Relaxed structures: NaLiZnS2

In NaLiZnS2, every Li atom was replaced by K, Rb or Ag. Each began in the structure of NaLiZnS2, and the atoms and the lattice relaxed within its symmetry.

NaLiZnS2 (P3m1), relaxed in BEEF-vdW (VASP):
{"group": "P3m1", "cell": {"a": 3.983, "c": 6.823}, "sites": [["Li", "1b", "1/3", "2/3", 0.3278], ["Na", "1a", 0, 0, 0.9964], ["S", "1b", "1/3", "2/3", 0.7099], ["S", "1c", "2/3", "1/3", 0.2436], ["Zn", "1c", "2/3", "1/3", 0.5854]]}

NaKZnS2 (P3m1), unstable to distortion according to a learned potential, relaxed in PBEsol (our DFT code):
{"group": "P3m1", "cell": {"a": 4.688, "c": 6.188}, "sites": [["K", "1b", "1/3", "2/3", 0.2852], ["Na", "1a", 0, 0, 0.9741], ["S", "1b", "1/3", "2/3", 0.7547], ["S", "1c", "2/3", "1/3", 0.2424], ["Zn", "1c", "2/3", "1/3", 0.6068]]}

NaKZnS2 (P3m1), unstable to distortion according to a learned potential, relaxed in r2SCAN (our DFT code):
{"group": "P3m1", "cell": {"a": 4.731, "c": 6.257}, "sites": [["K", "1b", "1/3", "2/3", 0.2824], ["Na", "1a", 0, 0, 0.9735], ["S", "1b", "1/3", "2/3", 0.7544], ["S", "1c", "2/3", "1/3", 0.2468], ["Zn", "1c", "2/3", "1/3", 0.606]]}

NaKZnS2 (P3m1), unstable to distortion according to a learned potential, relaxed in BEEF-vdW (VASP):
{"group": "P3m1", "cell": {"a": 4.827, "c": 6.394}, "sites": [["K", "1b", "1/3", "2/3", 0.2868], ["Na", "1a", 0, 0, 0.9611], ["S", "1b", "1/3", "2/3", 0.7609], ["S", "1c", "2/3", "1/3", 0.2496], ["Zn", "1c", "2/3", "1/3", 0.6048]]}

NaRbZnS2 (P3m1), unstable to distortion according to a learned potential, relaxed in PBEsol (our DFT code):
{"group": "P3m1", "cell": {"a": 4.232, "c": 8.251}, "sites": [["Na", "1a", 0, 0, 0.5761], ["Rb", "1b", "1/3", "2/3", 0.2278], ["S", "1b", "1/3", "2/3", 0.8346], ["S", "1c", "2/3", "1/3", 0.4693], ["Zn", "1c", "2/3", "1/3", 0.7553]]}

NaRbZnS2 (P3m1), unstable to distortion according to a learned potential, relaxed in r2SCAN (our DFT code):
{"group": "P3m1", "cell": {"a": 4.254, "c": 8.345}, "sites": [["Na", "1a", 0, 0, 0.5767], ["Rb", "1b", "1/3", "2/3", 0.2268], ["S", "1b", "1/3", "2/3", 0.8337], ["S", "1c", "2/3", "1/3", 0.4715], ["Zn", "1c", "2/3", "1/3", 0.7543]]}

NaRbZnS2 (P3m1), unstable to distortion according to a learned potential, relaxed in BEEF-vdW (VASP):
{"group": "P3m1", "cell": {"a": 4.332, "c": 8.431}, "sites": [["Na", "1a", 0, 0, 0.5734], ["Rb", "1b", "1/3", "2/3", 0.2271], ["S", "1b", "1/3", "2/3", 0.8365], ["S", "1c", "2/3", "1/3", 0.4708], ["Zn", "1c", "2/3", "1/3", 0.7552]]}

NaAgZnS2 (P3m1), relaxed in PBEsol (our DFT code):
{"group": "P3m1", "cell": {"a": 4.066, "c": 6.83}, "sites": [["Ag", "1b", "1/3", "2/3", 0.3311], ["Na", "1a", 0, 0, 0.9936], ["S", "1b", "1/3", "2/3", 0.7192], ["S", "1c", "2/3", "1/3", 0.2338], ["Zn", "1c", "2/3", "1/3", 0.5855]]}

NaAgZnS2 (P3m1), relaxed in r2SCAN (our DFT code):
{"group": "P3m1", "cell": {"a": 4.125, "c": 6.821}, "sites": [["Ag", "1b", "1/3", "2/3", 0.3217], ["Na", "1a", 0, 0, 0.9945], ["S", "1b", "1/3", "2/3", 0.7208], ["S", "1c", "2/3", "1/3", 0.2375], ["Zn", "1c", "2/3", "1/3", 0.5886]]}

NaAgZnS2 (P3m1), relaxed in BEEF-vdW (VASP):
{"group": "P3m1", "cell": {"a": 4.214, "c": 6.866}, "sites": [["Ag", "1b", "1/3", "2/3", 0.3067], ["Na", "1a", 0, 0, 0.9893], ["S", "1b", "1/3", "2/3", 0.7264], ["S", "1c", "2/3", "1/3", 0.2457], ["Zn", "1c", "2/3", "1/3", 0.5951]]}
